Relaxed structures: P41212 TeO2(110) on P2/c LuTaO4(010)

1 cell of TeO2(110) on 2 of LuTaO4(010), with [1-10] along [101]; the film is strained by +2.3% and −1.3% in the plane and −0.1% along its normal. The learned potential PET-MAD placed the film on the substrate, for up to three pairs of terminations. DFT then relaxed up to 6 Å on each side of the interface, with the rest of the substrate held and the rest of the film rigid, and the same atoms of each slab alone.

The interface (16 Lu, 112 O, 16 Ta and 24 Te atoms), relaxed in r2SCAN+rVV10:
168
Lattice="-4.4925 5.1611 0 -5.5489 -5.1611 0 0 0 57.6" pbc="T T F"
O -3.901 -2.767 7.218
O -6.406 0.193 7.218
O -1.385 0.193 7.218
O -3.373 2.394 7.218
Lu -5.157 -1.288 8.18
Lu -4.628 3.873 8.18
Ta -7.402 1.291 8.305
Ta -2.382 1.291 8.305
O -6.595 -2.629 9.069
O -8.734 0.048 9.068
O -3.713 0.048 9.068
O -6.067 2.532 9.069
O -3.952 -2.552 9.882
O -6.356 -0.03 9.883
O -1.335 -0.03 9.883
O -3.424 2.609 9.882
Ta -7.664 -1.291 10.573
Ta -2.643 -1.291 10.573
Lu -5.417 -3.87 10.933
Lu -4.889 1.291 10.933
O -6.496 -2.126 11.754
O -8.832 -0.455 11.752
O -3.812 -0.455 11.752
O -5.968 3.035 11.754
O -4.097 -3.051 12.641
O -6.208 0.47 12.641
O -1.188 0.47 12.641
O -3.569 2.11 12.641
Lu -5.153 -1.29 13.452
Lu -4.625 3.871 13.452
Ta -7.399 1.29 13.83
Ta -2.378 1.29 13.83
O -6.616 -2.58 14.541
O -8.71 -0.001 14.541
O -3.689 -0.001 14.541
O -6.088 2.581 14.541
O -3.954 -2.581 15.258
O -6.352 0.001 15.258
O -1.331 0.001 15.258
O -3.425 2.58 15.258
Ta -7.663 -1.29 15.969
Ta -2.642 -1.29 15.969
Lu -5.417 -3.871 16.347
Lu -4.889 1.29 16.347
O -6.472 -2.11 17.158
O -8.854 -0.47 17.158
O -3.833 -0.47 17.158
O -5.944 3.051 17.158
O -4.097 -3.051 18.014
O -6.208 0.47 18.014
O -1.188 0.47 18.014
O -3.569 2.11 18.014
Lu -5.153 -1.29 18.825
Lu -4.625 3.871 18.825
Ta -7.399 1.29 19.203
Ta -2.378 1.29 19.203
O -6.616 -2.58 19.915
O -8.71 -0.001 19.915
O -3.689 -0.001 19.915
O -6.088 2.581 19.915
O -3.954 -2.581 20.631
O -6.352 0.001 20.631
O -1.331 0.001 20.631
O -3.425 2.58 20.631
Ta -7.663 -1.29 21.342
Ta -2.642 -1.29 21.342
Lu -5.417 -3.871 21.72
Lu -4.889 1.29 21.72
O -6.472 -2.11 22.531
O -8.854 -0.47 22.531
O -3.833 -0.47 22.531
O -5.944 3.051 22.531
O -4.074 -3.052 23.372
O -6.204 0.446 23.396
O -1.201 0.464 23.409
O -3.564 2.136 23.389
Lu -5.148 -1.304 24.215
Lu -4.619 3.879 24.214
Ta -7.387 1.281 24.555
Ta -2.397 1.305 24.567
O -6.092 2.573 25.241
O -6.632 -2.596 25.266
O -8.697 0.018 25.257
O -3.692 0.035 25.261
O -4.038 -2.516 25.953
O -1.281 -0.063 26.068
O -6.316 -0.034 26.105
O -3.457 2.645 26.075
Ta -2.663 -1.322 26.711
Lu -5.405 -3.873 26.88
Ta -7.649 -1.278 26.852
Lu -4.872 1.356 27.081
O -6.607 -2.394 27.916
O -3.625 -0.292 27.916
O -8.633 -0.126 27.899
O -6.432 2.638 27.86
O -4.19 2.037 29.018
Te -4.228 -2.365 30.042
Te -3.408 0.893 30.199
O -4.78 -0.516 30.352
O -5.511 -3.186 31.097
O -2.752 -2.224 31.154
O -4.269 1.615 31.749
O -8.116 -1.261 32.023
O -5.22 3.852 32.84
O -1.906 1.273 32.862
Te -3.452 2.748 33.131
Te -5.602 -3.796 33.167
Te -2.56 -1.503 33.249
Te -6.314 -0.083 33.339
O -5.389 -1.968 33.625
O -7.267 1.84 33.664
O -4.961 0.51 34.546
O -7.64 -0.648 34.574
O -5.981 -4.047 35.225
O -2.098 -1.308 35.255
O -2.938 1.185 36.228
O -4.067 3.812 36.237
Te -1.255 -0.083 36.436
Te -7.75 -1.247 36.585
Te -4.802 1.086 36.579
Te -4.03 -2.663 36.762
O -4.965 -0.745 37.029
O -7.59 0.583 37.041
O -5.416 -3.201 37.93
O -2.647 -2.103 37.928
O -8.221 -1.454 38.631
O -4.33 1.29 38.63
O -1.82 1.232 39.612
O -5.184 3.766 39.603
Te -3.502 2.497 39.81
Te -5.504 -3.827 39.959
Te -2.556 -1.495 39.953
Te -6.276 -0.082 40.136
O -5.344 -1.998 40.415
O -7.211 1.836 40.403
O -7.662 -0.62 41.304
O -4.894 0.477 41.302
O -5.974 -4.034 42.005
O -2.084 -1.29 42.004
O -2.938 1.185 42.977
O -4.067 3.812 42.986
Te -1.255 -0.083 43.184
Te -7.75 -1.247 43.333
Te -4.802 1.086 43.327
Te -4.03 -2.663 43.51
O -4.965 -0.745 43.778
O -7.59 0.583 43.789
O -5.45 -3.262 44.615
O -2.734 -2.102 44.769
O -8.174 -1.544 45.366
O -4.301 1.216 45.395
O -5.13 3.736 46.31
O -1.729 1.218 46.536
Te -3.492 2.46 46.597
Te -5.395 -3.751 46.675
Te -2.474 -1.461 46.813
Te -6.107 0.032 46.903
O -5.212 -1.905 47.018
O -7.138 1.892 47.318
O -7.564 -0.744 48.13
O -4.805 0.538 48.062
O -5.406 -3.933 48.786
O -1.831 -0.963 48.835
O -2.349 1.955 49.641
Te -7.569 -1.378 49.933
Te -0.98 0.271 49.925
O -3.797 4.181 50.376

The strained slab of P41212 TeO2(110) alone (48 O and 24 Te atoms), relaxed in r2SCAN+rVV10:
72
Lattice="-4.4925 5.1611 0 -5.5489 -5.1611 0 0 0 34.56" pbc="T T F"
O -4.61 -0.54 6.961
Te -3.627 -2.442 7.275
Te -4.856 1.263 7.284
O -6.715 1.112 7.435
O -4.904 -3.125 8.405
O -2.424 -1.544 8.376
O -8.153 -1.41 9.146
O -4.337 1.31 9.111
O -1.712 1.228 9.954
Te -3.342 2.603 10.328
O -5.052 3.805 10.281
Te -5.447 -3.836 10.43
Te -2.427 -1.453 10.508
Te -6.27 -0.16 10.604
O -7.189 1.852 10.695
O -5.357 -2.011 10.949
O -7.644 -0.665 11.808
O -4.976 0.489 11.821
O -5.968 -4.112 12.463
O -2.065 -1.396 12.58
O -2.901 1.134 13.496
O -4.03 3.761 13.505
Te -1.218 -0.134 13.703
Te -4.765 1.035 13.846
Te -7.713 -1.298 13.852
Te -3.993 -2.713 14.029
O -4.928 -0.796 14.296
O -7.553 0.532 14.308
O -5.379 -3.252 15.197
O -2.611 -2.154 15.195
O -8.184 -1.504 15.899
O -4.293 1.239 15.897
O -1.784 1.181 16.879
O -5.148 3.715 16.87
Te -3.465 2.446 17.077
Te -5.467 -3.878 17.226
Te -2.519 -1.545 17.221
Te -6.239 -0.133 17.403
O -5.307 -2.049 17.682
O -7.174 1.785 17.671
O -7.626 -0.671 18.571
O -4.857 0.426 18.569
O -5.938 -4.085 19.273
O -2.047 -1.341 19.272
O -2.901 1.134 20.244
O -4.03 3.761 20.253
Te -1.218 -0.134 20.452
Te -7.713 -1.298 20.6
Te -4.765 1.035 20.595
Te -3.993 -2.713 20.777
O -4.928 -0.796 21.045
O -7.553 0.532 21.056
O -5.414 -3.313 21.882
O -2.697 -2.152 22.036
O -8.137 -1.595 22.633
O -4.264 1.165 22.662
O -5.093 3.685 23.577
O -1.692 1.167 23.803
Te -5.359 -3.802 23.943
Te -3.455 2.41 23.864
Te -2.437 -1.512 24.081
Te -6.07 -0.019 24.17
O -5.176 -1.956 24.285
O -7.101 1.841 24.585
O -4.768 0.487 25.329
O -7.527 -0.795 25.398
O -5.369 -3.984 26.053
O -1.795 -1.014 26.102
O -2.312 1.904 26.908
Te -7.532 -1.429 27.2
Te -0.944 0.22 27.192
O -3.76 4.13 27.643

The interface (16 Lu, 112 O, 16 Ta and 24 Te atoms), relaxed in r2SCAN+rVV10:
168
Lattice="-4.4925 5.1611 0 -5.5489 -5.1611 0 0 0 57.6" pbc="T T F"
O -3.901 -2.767 7
O -6.406 0.193 7
O -1.385 0.193 7
O -3.373 2.394 7
Lu -5.157 -1.288 7.962
Lu -4.628 3.873 7.962
Ta -7.402 1.291 8.087
Ta -2.382 1.291 8.087
O -8.734 0.048 8.849
O -3.713 0.048 8.849
O -6.595 -2.629 8.851
O -6.067 2.532 8.851
O -3.952 -2.552 9.664
O -6.356 -0.03 9.665
O -1.335 -0.03 9.665
O -3.424 2.609 9.664
Ta -7.664 -1.291 10.355
Ta -2.643 -1.291 10.355
Lu -5.417 -3.87 10.715
Lu -4.889 1.291 10.715
O -6.496 -2.126 11.536
O -8.832 -0.455 11.534
O -3.812 -0.455 11.534
O -5.968 3.035 11.536
O -4.097 -3.051 12.423
O -6.208 0.47 12.423
O -1.188 0.47 12.423
O -3.569 2.11 12.423
Lu -5.153 -1.29 13.234
Lu -4.625 3.871 13.234
Ta -7.399 1.29 13.612
Ta -2.378 1.29 13.612
O -6.616 -2.58 14.323
O -8.71 -0.001 14.323
O -3.689 -0.001 14.323
O -6.088 2.581 14.323
O -3.954 -2.581 15.04
O -6.352 0.001 15.04
O -1.331 0.001 15.04
O -3.425 2.58 15.04
Ta -7.663 -1.29 15.751
Ta -2.642 -1.29 15.751
Lu -5.417 -3.871 16.129
Lu -4.889 1.29 16.129
O -6.472 -2.11 16.94
O -8.854 -0.47 16.94
O -3.833 -0.47 16.94
O -5.944 3.051 16.94
O -4.097 -3.051 17.796
O -6.208 0.47 17.796
O -1.188 0.47 17.796
O -3.569 2.11 17.796
Lu -5.153 -1.29 18.607
Lu -4.625 3.871 18.607
Ta -7.399 1.29 18.985
Ta -2.378 1.29 18.985
O -6.616 -2.58 19.697
O -8.71 -0.001 19.697
O -3.689 -0.001 19.697
O -6.088 2.581 19.697
O -3.954 -2.581 20.413
O -6.352 0.001 20.413
O -1.331 0.001 20.413
O -3.425 2.58 20.413
Ta -7.663 -1.29 21.124
Ta -2.642 -1.29 21.124
Lu -5.417 -3.871 21.502
Lu -4.889 1.29 21.502
O -6.472 -2.11 22.313
O -8.854 -0.47 22.313
O -3.833 -0.47 22.313
O -5.944 3.051 22.313
O -4.089 -3.025 23.161
O -6.219 0.459 23.2
O -1.188 0.458 23.182
O -3.551 2.118 23.151
Lu -5.144 -1.287 23.994
Lu -4.626 3.864 23.989
Ta -7.41 1.317 24.346
Ta -2.372 1.296 24.344
O -6.628 -2.567 25.044
O -8.726 0.056 25.044
O -3.713 0.054 25.035
O -6.103 2.576 25.04
O -3.515 2.662 25.727
O -3.994 -2.481 25.811
O -6.351 -0.024 25.899
O -1.334 0.007 25.87
Ta -7.731 -1.293 26.521
Ta -2.676 -1.222 26.629
Lu -4.913 1.343 26.675
Lu -5.383 -3.789 26.8
O -6.979 -2.519 27.68
O -8.804 -0.328 27.654
O -3.653 -0.073 27.678
O -6.082 2.863 27.674
O -4.534 -2.951 28.66
O -0.708 0.391 29.905
Te -4.266 3.805 29.883
Te -5.807 -2.868 29.973
O -8.309 -0.945 30.869
O -5.301 2.932 31.164
O -4.7 -3.064 31.52
O -3.28 -0.554 31.889
O -6.014 -0.708 32.401
Te -4.186 -1.752 32.922
Te -7.786 -0.692 33.038
O -7.114 2.033 32.993
Te -5.244 2.164 33.103
Te -1.516 0.602 33.231
O -2.514 2.614 33.254
O -5.062 3.964 33.683
O -5.751 -3.842 34.41
O -2.858 0.148 34.463
O -7.186 -0.591 35.035
O -5.539 1.833 35.183
O -3.629 -3.28 36.102
O -4.757 -0.653 36.111
Te -6.438 0.613 36.31
Te -5.492 -3.379 36.453
Te -2.892 -0.551 36.458
Te -3.664 3.195 36.635
O -0.107 -0.049 36.903
O -2.732 1.279 36.914
O -7.83 -1.407 37.801
O -5.05 2.657 37.803
O -5.02 -3.175 38.504
O -3.362 -0.757 38.505
O -5.875 -0.699 39.476
O -7.003 1.928 39.485
Te -4.192 -1.968 39.684
Te -7.739 -0.798 39.827
Te -5.138 2.03 39.833
Te -1.418 0.614 40.009
O -2.353 2.532 40.277
O -4.978 3.86 40.289
O -5.584 -3.988 41.175
O -2.804 0.076 41.178
O -7.267 -0.594 41.878
O -5.609 1.823 41.879
O -3.629 -3.28 42.85
O -4.757 -0.653 42.86
Te -6.438 0.613 43.058
Te -5.492 -3.379 43.201
Te -2.892 -0.551 43.207
Te -3.664 3.195 43.384
O -0.107 -0.049 43.651
O -2.732 1.279 43.663
O -7.85 -1.33 44.539
O -5.004 2.62 44.591
O -5.051 -3.21 45.248
O -3.365 -0.825 45.238
O -7.002 1.834 46.171
O -5.847 -0.758 46.292
Te -4.162 -2.048 46.461
Te -7.704 -0.892 46.636
Te -5.148 2.003 46.604
Te -1.245 0.651 46.729
O -2.382 2.419 46.876
O -4.988 3.794 47.132
O -5.513 -3.897 47.878
O -2.697 0.109 47.983
O -7.254 -0.813 48.728
O -5.769 1.673 48.669
O -4.57 -0.926 49.59
Te -6.138 0.23 49.784
Te -2.738 -0.22 49.883
O -3.233 1.351 50.613

The strained slab of P41212 TeO2(110) alone (48 O and 24 Te atoms), relaxed in r2SCAN+rVV10:
72
Lattice="-4.4925 5.1611 0 -5.5489 -5.1611 0 0 0 34.56" pbc="T T F"
O -8.2 1.406 6.52
Te -5.258 -3.235 7.233
Te -4.053 3.607 7.313
O -0.487 0.148 7.557
O -8.102 -1.365 8.373
O -5.171 2.611 8.383
O -4.954 -3.132 9.124
O -3.342 -0.67 9.228
O -5.968 -0.692 10.018
O -7.109 1.937 10.263
Te -4.178 -1.803 10.374
Te -7.778 -0.788 10.506
Te -5.256 2.048 10.474
Te -1.512 0.598 10.637
O -2.46 2.535 10.879
O -5.045 3.882 10.899
O -5.718 -3.973 11.841
O -2.842 0.034 11.855
O -7.268 -0.625 12.513
O -5.597 1.799 12.549
O -3.65 -3.302 13.518
O -4.779 -0.676 13.527
Te -6.46 0.59 13.725
Te -5.514 -3.402 13.868
Te -2.913 -0.573 13.874
Te -3.685 3.172 14.051
O -0.128 -0.071 14.318
O -2.753 1.256 14.33
O -7.852 -1.43 15.217
O -5.072 2.634 15.219
O -5.042 -3.198 15.919
O -3.384 -0.78 15.921
O -5.896 -0.722 16.892
O -7.025 1.905 16.901
Te -4.213 -1.99 17.099
Te -7.76 -0.821 17.242
Te -5.159 2.007 17.248
Te -1.439 0.591 17.425
O -2.374 2.509 17.693
O -5 3.837 17.704
O -5.606 -4.011 18.591
O -2.825 0.053 18.593
O -7.288 -0.617 19.294
O -5.63 1.8 19.295
O -3.65 -3.302 20.266
O -4.779 -0.676 20.275
Te -6.46 0.59 20.474
Te -5.514 -3.402 20.617
Te -2.913 -0.573 20.622
Te -3.685 3.172 20.799
O -0.128 -0.071 21.067
O -2.753 1.256 21.078
O -7.872 -1.352 21.955
O -5.025 2.597 22.007
O -5.073 -3.232 22.663
O -3.386 -0.847 22.654
O -7.024 1.811 23.586
O -5.868 -0.781 23.707
Te -4.184 -2.07 23.877
Te -5.17 1.98 24.02
Te -7.725 -0.915 24.051
Te -1.267 0.628 24.145
O -2.403 2.396 24.292
O -5.01 3.771 24.547
O -5.534 -3.92 25.294
O -2.718 0.087 25.399
O -7.276 -0.836 26.144
O -5.791 1.65 26.085
O -4.591 -0.949 27.005
Te -6.16 0.208 27.2
Te -2.759 -0.243 27.298
O -3.255 1.328 28.028
